Relaxed structures: amorphous SiO2/HfO2 with an oxide layer of 75% Y and 25% V

Each slab has the added oxide between SiO2 below and HfO2 above. Learned potentials melted, quenched and relaxed it. DFT then relaxed only its middle, for up to 12 steps.

A slab (Hf24O110Si24V2Y6), relaxed in r2SCAN:
166
Lattice="10.5 0 0 0 10.5 0 0 0 29" pbc="T T F"
O 8.543 4.627 5.039
O 1.223 1.496 5.071
O 0.797 4.043 5.063
O 10.306 6.548 5.061
O 5.775 4.204 5.3
O 3.434 2.932 5.355
O 0.224 9.252 5.399
Si 10.056 5 5.544
Si 1.808 2.898 5.679
Si 1.114 0.074 5.852
Si 7.151 4.893 5.863
O 6.842 6.506 5.896
O 2.092 7.518 5.892
Si 0.482 7.724 5.944
O 2.669 10.062 5.905
O 4.549 8.046 6.201
Si 4.738 3.371 6.258
Si 3.081 8.616 6.539
Si 5.918 7.465 6.832
O 5.706 2.26 7.028
O 0.391 0.531 7.22
O 10.038 4.964 7.175
O 1.788 3.089 7.317
O 7.397 4.171 7.31
O 6.677 8.809 7.314
O 8.363 1.619 7.405
O 4.088 4.281 7.454
O 0.072 7.45 7.519
Si 7.131 2.637 7.795
Si 9.507 0.617 8.027
O 5.611 6.534 8.125
O 2.691 8.867 8.105
O 8.942 9.605 8.132
Si 2.647 4.184 8.189
O 1.87 5.605 8.179
Si 0.286 5.98 8.2
Si 7.537 9.067 8.66
O 6.915 2.707 9.414
O 7.623 7.642 9.416
Si 6.381 6.599 9.546
O 6.769 10.217 9.521
O 9.73 1.064 9.59
O 2.923 3.426 9.589
Si 2.736 9.133 9.664
O 0.084 6.088 9.813
O 4.332 9.287 9.821
O 6.935 5.186 9.994
O 2.103 0.037 10.161
O 4.779 1.326 10.261
O 2.042 7.892 10.416
Si 5.399 10.343 10.371
Si 3.847 2.615 10.637
Si 6.561 3.757 10.609
O 5.361 7.105 10.702
Si 1.03 6.772 11.015
O 4.954 3.743 11.1
Si 9.609 0.574 11.152
O 9.324 9.472 11.245
Si 2.022 0.646 11.692
O 2.844 2.077 11.771
O 5.696 9.688 11.849
O 0.472 0.948 11.951
O 8.483 1.39 11.98
O 7.303 3.617 12
O 1.917 5.764 11.966
Si 5.779 8.046 11.969
O 10.466 7.303 12.107
O 7.335 7.67 12.179
V 8.871 8.349 12.667
O 2.661 10.11 12.707
Si 8.367 2.743 12.891
O 9.696 3.603 13.05
O 4.768 7.557 13.106
Y 3.848 5.471 13.233
Y 0.148 5.397 13.627
O 8.466 9.593 13.672
O 9.086 7.131 13.98
Y 3.543 9.037 14.243
O 7.579 2.419 14.308
O 2.435 4.361 14.349
O 5.465 4.899 14.824
O 3.369 6.893 15.159
O 5.028 10.422 15.23
O 8.622 4.983 15.366
O 1.822 9.037 15.545
O 3.205 2.105 15.582
Y 7.56 10.478 15.601
O 0.407 6.199 15.695
Si 2.483 3.615 15.793
Hf 7.052 3.799 15.751
O 6.487 7.567 15.833
Hf 8.401 7.022 15.893
O 9.38 0.928 16.066
O 9.065 8.865 16.145
O 0.942 3.415 16.194
V 4.511 1.189 16.268
Hf 5.03 6.267 16.283
Hf 0.227 9.938 16.39
O 5.91 2.093 16.482
Hf 1.853 7.123 16.718
O 3.403 4.381 16.91
Hf 10.06 4.553 17.095
O 8.279 3.382 17.294
O 6.283 5.158 17.416
O 4.007 0.49 17.734
O 8.841 6.215 17.738
O 0.671 8.452 17.748
O 3.676 6.709 17.831
O 7.483 10.432 17.903
O 0.46 0.471 18.09
O 1.016 5.755 18.057
Y 9.027 1.576 18.206
O 10.371 3.293 18.745
Hf 3.706 4.97 19.012
O 6.724 7.728 19.04
Hf 7.282 5.905 19.203
O 3.456 2.879 19.311
Hf 7.462 9.461 19.603
Hf 0.466 9.587 19.596
Hf 3.962 1.003 19.702
Hf 0.169 6.682 19.669
O 9.359 8.271 19.72
O 5.476 5.195 19.987
O 1.567 8.037 20.028
O 9.14 0.216 20.148
Y 1.264 2.881 20.147
O 5.679 0.036 20.157
O 2.121 0.416 20.179
O 2.081 5.037 20.205
O 9.048 5.455 20.221
O 0.36 1.488 21.84
O 3.866 1.484 21.834
O 7.372 1.484 21.834
O 0.37 6.74 21.848
O 3.876 6.739 21.84
O 7.37 6.737 21.843
O 0.367 4.214 22.038
O 3.87 4.211 22.025
O 7.37 4.21 22.034
O 0.365 9.459 22.04
O 3.866 9.459 22.033
O 7.37 9.456 22.036
Hf 2.116 0.076 22.323
Hf 5.619 0.073 22.317
Hf 9.116 0.076 22.324
Hf 2.121 5.33 22.324
Hf 5.62 5.328 22.322
Hf 9.118 5.329 22.33
Hf 0.366 2.741 23.424
Hf 3.868 2.741 23.416
Hf 7.367 2.737 23.421
Hf 0.367 7.992 23.434
Hf 3.869 7.99 23.427
Hf 7.368 7.989 23.43
O 2.116 1.449 23.791
O 5.619 1.445 23.786
O 9.114 1.446 23.797
O 2.121 3.889 23.846
O 5.615 3.887 23.847
O 2.126 6.698 23.799
O 5.619 6.695 23.8
O 9.117 6.697 23.805
O 5.617 9.139 23.85
O 9.116 3.888 23.854
O 2.117 9.141 23.854
O 9.116 9.14 23.858

A slab (Hf24O110Si24V2Y6), relaxed in r2SCAN:
166
Lattice="10.5 0 0 0 10.5 0 0 0 29" pbc="T T F"
O 4.267 8.167 5.019
O 4.216 2.88 5.147
O 5.078 5.465 5.072
O 3.462 0.288 5.262
O 1.594 2.156 5.541
O 9.48 2.924 5.459
O 6.843 3.628 5.511
Si 5.203 6.975 5.698
O 1.657 8.867 5.658
Si 3.172 1.799 5.818
Si 5.261 3.991 5.772
O 6.788 7.422 5.801
Si 3.259 9.254 5.769
O 10.28 0.239 5.894
O 8.656 5.58 5.982
O 9.494 8.159 6.03
Si 0.085 1.847 6.09
Si 8.335 3.964 6.086
Si 0.212 9.227 6.381
Si 8.275 7.118 6.462
O 4.516 6.729 7.138
O 3.715 9.208 7.34
O 3.427 1.845 7.429
O 4.916 3.97 7.385
O 0.013 2.103 7.692
O 8.313 3.641 7.666
O 0.502 9.185 8
O 8.092 7.309 8.082
Si 3.869 7.798 8.137
Si 4.4 2.756 8.358
Si 9.313 2.744 8.56
O 2.362 7.375 8.565
O 5.733 1.923 8.753
O 8.364 1.54 9.078
Si 1.043 8.172 9.119
O 4.691 7.829 9.527
O 3.522 3.234 9.6
Si 8.612 7.307 9.621
O 10.259 7.276 9.601
O 10.047 3.519 9.743
Si 6.975 1.869 9.837
O 7.993 5.944 10.258
O 1.606 9.076 10.333
O 8.085 8.636 10.456
O 7.229 3.33 10.589
O 3.542 5.621 10.572
O 6.863 0.6 10.858
Si 3.165 4.086 10.927
Si 4.335 6.976 10.867
Si 0.045 3.519 11.295
O 1.587 4.018 11.28
Si 7.902 4.677 11.27
Si 7.521 9.768 11.525
O 5.729 6.649 11.588
Si 2.063 8.734 11.834
O 9.449 4.612 11.88
O 3.47 7.903 11.883
O 10.233 2.2 12.119
O 4.121 3.544 12.106
O 6.262 9.044 12.359
O 2.59 10.111 12.546
O 0.911 8.028 12.639
O 7.179 4.894 12.707
O 8.591 10.098 12.698
Si 6.409 7.438 12.809
O 4.831 1.079 13.151
O 7.953 7.218 13.208
O 2.412 2.163 13.375
Si 4.057 2.484 13.351
Si 2.005 0.645 13.656
Y 9.755 8.358 13.834
Y 9.154 1.58 13.863
O 0.451 0.261 13.993
V 8.489 5.292 14.025
O 5.48 7.384 14.13
Y 4.639 9.712 14.081
O 9.962 6.002 14.208
O 8.476 3.623 14.518
O 4.615 3.136 14.695
O 2.767 0.212 15.04
O 7.278 1.16 15.346
O 7.635 5.803 15.516
O 0.819 8.302 15.584
Y 6.386 3.519 15.702
O 2.399 5.824 15.723
O 6.194 9.252 15.793
O 3.629 8.342 15.945
O 8.814 9.343 15.934
Hf 6.099 7.052 16.056
V 2.197 7.397 16.081
Si 7.428 10.254 16.101
Y 0.809 0.015 16.173
O 9.872 1.652 16.155
O 5.225 5.345 16.206
O 5.095 3.147 17.726
Y 3.748 5.119 17.724
O 7.558 0.022 17.759
O 7.695 3.591 17.793
O 7.508 7.112 17.835
O 2.31 0.075 17.923
O 2.442 3.321 17.942
O 10.207 3.763 17.907
O 10.077 7.021 17.924
O 2.269 7.332 17.877
O 4.946 7.28 17.861
O 4.873 0.093 17.967
Hf 9.174 1.972 17.976
O 10.105 10.449 18.073
Hf 8.985 5.326 18.273
Hf 8.996 8.736 18.25
Hf 3.782 8.905 18.291
Hf 3.73 1.764 18.369
Hf 6.345 3.489 19.398
Hf 1.129 3.625 19.441
O 5.262 5.226 19.444
Hf 6.333 0.101 19.482
O 0.012 1.869 19.544
Hf 1.037 7.005 19.518
Hf 6.242 7.018 19.475
Hf 1.038 0.043 19.552
O 5.17 1.804 19.845
O 7.741 1.771 19.788
O 10.379 5.335 19.783
O 2.421 5.355 19.828
O 10.445 8.738 19.759
O 5.21 8.836 19.771
O 7.743 5.327 19.875
O 2.508 8.842 19.92
O 7.752 8.846 19.86
O 2.489 1.744 19.979
O 1.349 0.062 21.579
O 6.598 0.059 21.58
O 1.349 3.559 21.581
O 6.596 3.561 21.581
O 1.348 7.061 21.579
O 6.599 7.056 21.579
O 3.876 0.061 21.78
O 9.129 0.058 21.779
O 3.876 3.563 21.779
O 9.126 3.555 21.78
O 3.877 7.061 21.778
O 9.127 7.058 21.777
Hf 2.766 1.812 22.064
Hf 8.015 1.806 22.065
Hf 2.765 5.312 22.064
Hf 8.016 5.307 22.064
Hf 2.766 8.81 22.064
Hf 8.017 8.809 22.064
Hf 0.105 0.056 23.167
Hf 5.351 0.059 23.167
Hf 0.102 3.555 23.167
Hf 5.351 3.561 23.168
Hf 0.101 7.057 23.166
Hf 5.354 7.059 23.166
O 1.4 1.808 23.537
O 6.646 1.808 23.536
O 1.4 5.311 23.538
O 6.65 5.312 23.539
O 1.4 8.808 23.537
O 6.649 8.812 23.536
O 4.206 1.813 23.592
O 9.459 1.806 23.592
O 4.209 5.313 23.591
O 9.459 5.307 23.589
O 4.208 8.809 23.591
O 9.459 8.807 23.591

A slab (Hf24O110Si24V2Y6), relaxed in r2SCAN:
166
Lattice="10.5 0 0 0 10.5 0 0 0 30" pbc="T T F"
O 6.141 0.869 5.481
O 4.824 8.987 5.601
O 6.362 3.542 5.707
O 5.346 5.989 5.659
O 8.602 1.873 5.767
O 3.577 0.885 6.101
Si 7.016 2.098 6.107
Si 4.957 0.007 6.209
O 0.947 1.643 6.241
O 10.083 3.88 6.23
O 1.465 5.712 6.335
O 9.335 6.486 6.291
Si 5.143 7.518 6.268
Si 9.977 2.309 6.576
Si 5.979 4.816 6.637
O 6.708 7.78 6.749
Si 10.425 5.354 6.787
Si 2.174 0.802 6.921
O 1.809 9.721 6.893
O 3.753 7.246 7.132
Si 7.979 6.825 7.167
O 7.331 5.355 7.356
Si 2.366 6.455 7.486
O 6.782 2.084 7.72
O 5.356 10.391 7.806
O 5.014 4.557 7.917
O 1.222 7.476 8.031
O 9.706 1.882 8.123
Si 1.21 9.049 8.241
O 10.347 5.186 8.402
O 2.41 1.189 8.518
O 8.545 7.534 8.487
O 10.334 9.829 8.516
Si 6.513 0.741 8.577
O 2.702 5.34 8.613
O 7.905 10.429 8.596
Si 9.359 0.531 8.957
Si 4.13 4.897 9.234
O 2.013 9.328 9.602
Si 2.554 0.321 9.914
Si 9.966 4.805 9.932
O 5.014 6.074 9.897
O 6.186 1.128 10.113
Si 8.585 7.496 10.077
O 8.787 3.808 10.295
O 9.759 1.046 10.434
O 3.57 3.965 10.479
O 7.051 7.624 10.543
O 3.977 10.366 10.523
O 0.889 4.358 10.567
O 9.438 6.233 10.666
O 9.359 8.725 10.764
O 1.775 1.116 11.089
Si 5.832 6.736 11.122
Si 2.279 4.547 11.356
Si 6.489 0.818 11.682
Si 0.276 1.069 11.693
O 2.553 6.105 11.726
O 4.785 7.889 11.711
O 7.901 0.095 11.823
Si 4.289 9.477 11.845
O 6.428 5.662 12.129
Si 9.026 9.524 12.133
Y 7.807 4.015 12.216
O 6.546 2.209 12.479
O 10.446 10.21 12.527
O 5.484 10.327 12.476
O 10.482 2.23 12.768
O 2.014 3.842 12.811
O 3.042 9.207 12.823
O 9.873 4.67 13.065
Hf 3.017 7.263 13.238
O 8.619 8.524 13.315
Si 0.53 3.592 13.479
Y 9.909 6.761 13.57
O 4.557 6.617 14.339
O 1.365 7.172 14.252
O 7.62 3.437 14.387
V 6.63 2.065 14.485
O 7.391 0.577 14.659
O 4.914 2.13 14.662
O 0.684 3.642 15.085
Y 8.295 9.077 15.539
O 9.424 7.156 15.556
V 4.699 7.096 15.989
O 5.961 8.359 16.015
O 3.152 7.659 16.257
O 6.565 2.373 16.538
O 9.345 1.898 16.641
Y 0.822 7.636 16.6
Y 4.428 2.271 16.748
O 10.211 9.583 16.682
O 5.212 5.636 16.821
Hf 10.453 3.854 16.947
Si 7.982 2.539 17.282
O 7.755 9.989 17.465
O 8.452 4.08 17.551
O 0.708 5.597 17.676
O 4.634 0.393 17.799
Hf 5.946 9.384 17.894
Hf 9.591 0.296 18.139
O 1.035 2.777 18.087
O 4.753 7.793 18.314
O 7.402 7.473 18.531
O 7.998 1.758 18.711
Hf 5.945 6.038 18.697
O 4.125 2.729 18.816
O 0.92 7.909 18.825
O 0.822 0.452 19.276
O 4.189 5.835 19.674
Hf 0.84 5.9 19.731
O 6.223 4.394 19.762
O 9.312 9.557 19.831
Hf 4.362 0.82 19.881
O 10.091 4.334 19.918
O 5.716 9.645 19.903
Hf 0.92 2.626 20.109
Y 8.098 3.33 20.221
O 2.163 4.397 20.231
O 3.036 9.66 20.175
Hf 4.188 7.928 20.276
Hf 8.03 8.141 20.29
Hf 1.013 9.191 20.278
Hf 4.193 3.914 20.386
O 9.61 6.989 20.724
O 2.755 1.868 20.803
O 5.756 1.901 20.797
O 9.679 1.895 20.84
O 2.312 7.203 20.814
O 6.122 7.154 20.768
O 0.812 3.139 22.417
O 4.306 3.141 22.416
O 7.814 3.139 22.414
O 0.811 8.388 22.412
O 4.306 8.391 22.412
O 7.814 8.389 22.41
O 0.815 0.612 22.607
O 4.314 0.616 22.606
O 7.815 0.614 22.608
O 0.816 5.861 22.608
O 4.313 5.865 22.607
O 7.816 5.863 22.602
Hf 2.564 1.733 22.9
Hf 6.065 1.731 22.898
Hf 9.566 1.73 22.9
Hf 2.564 6.982 22.899
Hf 6.066 6.98 22.893
Hf 9.566 6.98 22.895
Hf 0.815 4.395 24.001
Hf 4.314 4.398 23.999
Hf 7.816 4.397 23.995
Hf 0.814 9.644 23.997
Hf 4.313 9.647 23.997
Hf 7.815 9.643 23.995
O 2.565 0.297 24.426
O 6.064 0.295 24.425
O 9.565 0.293 24.427
O 2.563 3.106 24.372
O 6.063 3.106 24.366
O 9.565 3.103 24.37
O 2.567 5.548 24.428
O 6.067 5.546 24.422
O 9.563 5.546 24.424
O 2.562 8.355 24.368
O 6.064 8.354 24.361
O 9.564 8.352 24.365

A slab (Hf24O110Si24V2Y6), relaxed in r2SCAN:
166
Lattice="10.5 0 0 0 10.5 0 0 0 29" pbc="T T F"
O 1.266 4.502 5.045
O 9.204 5.132 5.222
O 0.423 7.21 5.153
O 2.024 1.841 5.37
O 6.231 4.824 5.41
O 1.295 9.807 5.438
O 7.524 7.031 5.479
Si 0.225 5.643 5.609
O 9.134 9.117 5.593
O 6.347 9.361 5.56
O 3.734 3.728 5.754
Si 7.704 5.474 5.816
Si 2.143 3.384 5.874
Si 0.193 8.676 5.878
Si 7.675 8.526 6.04
O 3.873 10.435 5.962
Si 2.305 0.413 6.104
Si 4.957 4.532 6.438
Si 5.14 9.681 6.635
O 4.251 5.845 7.077
O 0.579 5.734 7.203
O 1.551 3.405 7.416
O 7.866 5.01 7.365
O 4.654 8.32 7.374
O 0.396 8.59 7.47
O 2.048 0.667 7.687
O 5.615 3.677 7.655
O 7.579 8.41 7.665
O 5.914 10.472 7.837
O 7.849 2.363 8.104
Si 7.139 3.821 8.184
Si 4.088 7.032 8.164
Si 1.022 4.642 8.328
O 2.556 7.418 8.514
Si 7.001 9.549 8.66
Si 1.189 8.236 8.818
O 10.282 1.374 8.909
Si 1.237 0.667 9.047
Si 8.699 1.489 9.212
O 8.195 10.471 9.159
O 2.357 4.761 9.34
O 10.31 4.629 9.402
O 4.771 6.845 9.59
O 1.291 9.641 9.626
O 6.992 4.42 9.709
O 0.295 7.249 9.691
O 2.182 1.547 9.969
O 6.41 8.839 9.993
Si 10.201 5.949 10.409
O 8.643 6.239 10.587
O 8.394 2.06 10.693
Si 2.938 4.4 10.842
Si 5.45 7.738 10.752
O 4.361 3.571 10.965
Si 7.339 5.392 10.956
Si 2.13 1.814 11.544
O 6.361 6.604 11.478
O 1.894 3.399 11.655
O 3.017 5.764 11.674
O 0.398 5.718 11.816
O 4.841 8.597 11.976
O 3.611 1.318 12.108
Si 7.772 1.66 12.136
O 6.178 1.956 12.222
O 1.081 0.868 12.278
Si 4.667 2.636 12.322
O 7.512 4.501 12.277
O 8.197 0.165 12.568
Si 1.744 6.241 12.635
O 1.805 7.834 12.602
Y 2.829 9.558 12.972
Y 6.981 8.934 13.055
O 8.664 2.508 13.281
O 4.208 3.328 13.648
O 8.604 7.654 13.628
Si 8.105 4.012 13.693
Y 10.288 0.805 13.984
O 1.784 5.511 14.039
O 9.265 4.982 14.262
O 1.306 9.982 14.529
O 6.991 3.835 14.806
V 9.006 6.625 14.909
O 3.908 9.93 14.9
O 6.754 9.637 14.979
Y 2.793 4.109 15.24
O 0.922 1.972 15.476
O 10.363 7.125 15.638
O 4.469 5.371 15.652
Hf 2.346 0.475 15.949
O 7.557 6.573 15.982
O 3.624 2.147 16.201
Hf 6.159 4.951 16.22
Hf 5.354 9.91 16.269
O 3.664 10.425 17.546
O 1.166 10.486 17.451
O 5.973 3.432 17.643
O 1.874 4.79 17.558
O 3.07 7.409 17.584
O 6.062 0.778 17.662
O 8.982 3.363 17.692
O 5.784 8.535 17.709
Y 0.282 2.077 17.757
O 9.36 8.451 17.819
Y 0.687 7.028 17.878
O 9.034 0.719 17.974
O 9.225 5.945 17.951
O 5.845 6.108 17.99
Hf 4.237 2.05 18.103
Hf 7.758 7.318 18.18
Hf 7.597 2.104 18.321
O 2.324 2.142 18.622
V 4.36 7.379 18.564
Hf 9.571 9.788 19.326
Hf 2.246 10.268 19.265
Hf 2.091 4.225 19.427
Hf 9.299 4.632 19.429
O 0.932 8.734 19.369
O 4.154 3.619 19.465
Hf 5.855 4.688 19.498
Hf 5.917 9.982 19.481
O 0.314 3.347 19.617
O 4.123 8.729 19.613
O 7.603 8.834 19.579
O 7.503 3.527 19.782
O 0.635 5.879 19.825
O 4.12 6.138 19.809
O 0.519 0.714 19.895
O 4.255 0.81 19.864
O 7.353 0.894 19.94
O 7.552 6.11 19.883
O 2.324 4.901 21.533
O 5.827 4.892 21.536
O 9.324 4.896 21.533
O 2.319 10.146 21.533
O 5.825 10.143 21.538
O 9.315 10.146 21.536
O 2.324 2.171 21.735
O 5.824 2.167 21.741
O 9.322 2.171 21.737
O 2.322 7.423 21.719
O 5.821 7.417 21.726
O 9.319 7.42 21.723
Hf 0.571 1.056 22.022
Hf 4.072 1.056 22.029
Hf 7.573 1.054 22.03
Hf 0.57 6.306 22.011
Hf 4.07 6.304 22.017
Hf 7.571 6.301 22.017
Hf 2.324 3.642 23.119
Hf 5.826 3.639 23.123
Hf 9.326 3.642 23.121
Hf 2.32 8.887 23.112
Hf 5.822 8.884 23.117
Hf 9.32 8.885 23.115
O 0.575 2.49 23.55
O 0.573 4.931 23.484
O 4.071 4.93 23.488
O 7.576 4.929 23.491
O 0.572 7.735 23.539
O 4.068 7.735 23.543
O 7.571 7.733 23.543
O 0.567 10.176 23.487
O 4.067 10.175 23.491
O 7.569 10.173 23.496
O 4.073 2.49 23.555
O 7.575 2.488 23.558

A slab (Hf24O110Si24V2Y6), relaxed in r2SCAN:
166
Lattice="10.5 0 0 0 10.5 0 0 0 30" pbc="T T F"
O 4.432 2.27 5.441
O 1.666 3.479 5.557
O 6.175 0.134 5.726
O 9.395 3.806 5.785
O 7.003 2.709 5.858
O 8.606 9.774 6.109
Si 5.783 1.675 6.168
Si 3.135 2.977 6.173
O 7.207 5.324 6.401
O 6.801 7.912 6.382
O 0.163 8.031 6.432
Si 0.353 3.848 6.509
Si 7.929 3.869 6.511
Si 7.053 9.508 6.552
O 0.58 0.2 6.666
O 3.737 4.37 6.739
Si 10.016 9.482 6.849
O 2.503 6.864 6.885
O 0.433 5.36 7.125
O 2.725 1.775 7.179
Si 6.63 6.561 7.287
Si 0.928 6.899 7.338
Si 3.577 5.791 7.484
O 5.041 6.431 7.576
Si 1.262 1.297 7.669
O 0.365 2.667 7.655
O 5.627 1.62 7.802
O 8.175 3.65 8.098
O 6.676 9.743 8.125
O 9.646 9.429 8.417
O 7.392 6.573 8.732
Si 6.426 0.661 8.86
O 2.892 5.455 8.916
O 0.65 7.372 8.894
O 1.536 0.612 9.097
O 7.923 1.244 9.122
Si 7.897 2.879 9.455
Si 10.168 8.464 9.626
O 6.412 3.454 9.879
O 5.633 0.369 10.228
Si 7.312 7.245 10.212
O 3.427 9.435 10.334
O 8.8 7.943 10.382
Si 1.981 10.249 10.388
Si 3.043 5.006 10.494
O 6.016 8.246 10.476
O 0.695 9.252 10.645
O 8.853 3.254 10.704
O 2.417 3.534 10.842
Si 4.995 9.499 10.883
O 4.598 4.987 11.002
Si 6.145 4.536 11.077
O 7.032 5.894 11.069
O 2.256 6.143 11.346
O 2.089 0.887 11.518
Si 2.709 2.342 11.938
O 4.232 2.227 12.31
Si 8.401 3.234 12.289
O 6.779 3.721 12.373
O 5.092 9.698 12.477
O 0.016 6.934 12.587
O 8.218 1.676 12.72
Si 1.597 6.567 12.755
Y 5.971 1.387 13.212
O 9.361 4.051 13.231
O 7.853 7.374 13.175
O 2.426 7.972 13.239
O 1.794 2.602 13.301
Si 9.355 7.288 13.698
O 1.78 5.516 13.928
Y 6.211 8.437 13.991
Y 9.175 0.324 14.158
O 1.538 0.018 14.252
O 9.734 8.764 14.315
O 7.158 10.247 14.308
Si 1.657 1.633 14.591
V 2.318 8.971 14.65
Y 0.195 4.447 14.82
O 0.144 2.016 15.085
O 9.561 6.38 15.07
O 5.924 2.189 15.185
O 3.811 9.294 15.318
O 2.766 1.919 15.686
O 6.196 5.172 15.783
O 1.456 8.057 15.813
O 6.347 7.853 16.106
O 8.525 2.599 16.324
O 9.72 10.479 16.4
Hf 6.501 3.38 16.515
O 1.9 4.618 16.642
Y 9.646 8.184 16.552
Si 5.763 6.461 16.688
O 4.136 6.561 16.822
V 9.744 1.613 16.975
Hf 2.157 6.529 17.209
Hf 2.722 2.924 17.423
O 0.554 2.472 17.607
O 4.779 3.172 17.693
Y 4.289 9.795 17.703
O 0.103 6.723 17.829
O 2.636 8.474 18.131
O 2.869 0.972 18.237
O 6.418 6.138 18.156
O 7.354 3.335 18.499
O 9.111 1.153 18.684
O 5.719 0.8 18.889
O 9.269 8.681 18.85
O 2.337 6.109 19.173
O 5.576 8.539 19.225
Hf 5.714 2.799 19.543
O 2.399 3.319 19.474
O 9.598 4.772 19.605
Hf 9.565 6.739 19.668
Hf 9.084 2.947 19.814
Hf 5.866 6.66 19.945
Hf 2.342 8.315 20.049
Hf 2.311 1.14 20.142
O 4.905 4.688 20.071
Hf 9.463 10.221 20.093
O 1.026 9.934 20.151
O 3.628 9.893 20.291
Hf 2.983 4.905 20.502
Hf 5.785 10.134 20.46
O 7.689 6.968 20.639
O 0.328 1.966 20.651
O 0.598 7.34 20.746
O 4.164 1.977 20.78
O 7.434 2.332 20.771
O 3.958 7.102 20.795
O 7.674 9.833 20.77
O 2.326 0.652 22.359
O 5.828 0.656 22.359
O 9.334 0.652 22.36
O 2.325 5.902 22.36
O 5.824 5.905 22.358
O 9.334 5.904 22.36
O 2.326 3.181 22.555
O 5.823 3.183 22.552
O 9.323 3.181 22.557
O 2.322 8.43 22.559
O 5.822 8.432 22.555
O 9.32 8.43 22.558
Hf 0.575 2.067 22.843
Hf 4.074 2.069 22.843
Hf 7.572 2.071 22.844
Hf 0.572 7.317 22.846
Hf 4.072 7.32 22.845
Hf 7.571 7.319 22.846
Hf 2.326 4.654 23.944
Hf 5.823 4.655 23.943
Hf 9.327 4.654 23.944
Hf 2.324 9.905 23.945
Hf 5.823 9.905 23.944
Hf 9.324 9.904 23.945
O 0.575 0.698 24.317
O 4.073 0.7 24.315
O 7.575 0.699 24.314
O 0.576 5.949 24.319
O 7.574 5.948 24.315
O 4.073 5.95 24.317
O 0.575 3.508 24.367
O 4.075 3.508 24.369
O 7.572 3.509 24.368
O 0.571 8.758 24.369
O 4.074 8.76 24.37
O 7.569 8.758 24.372
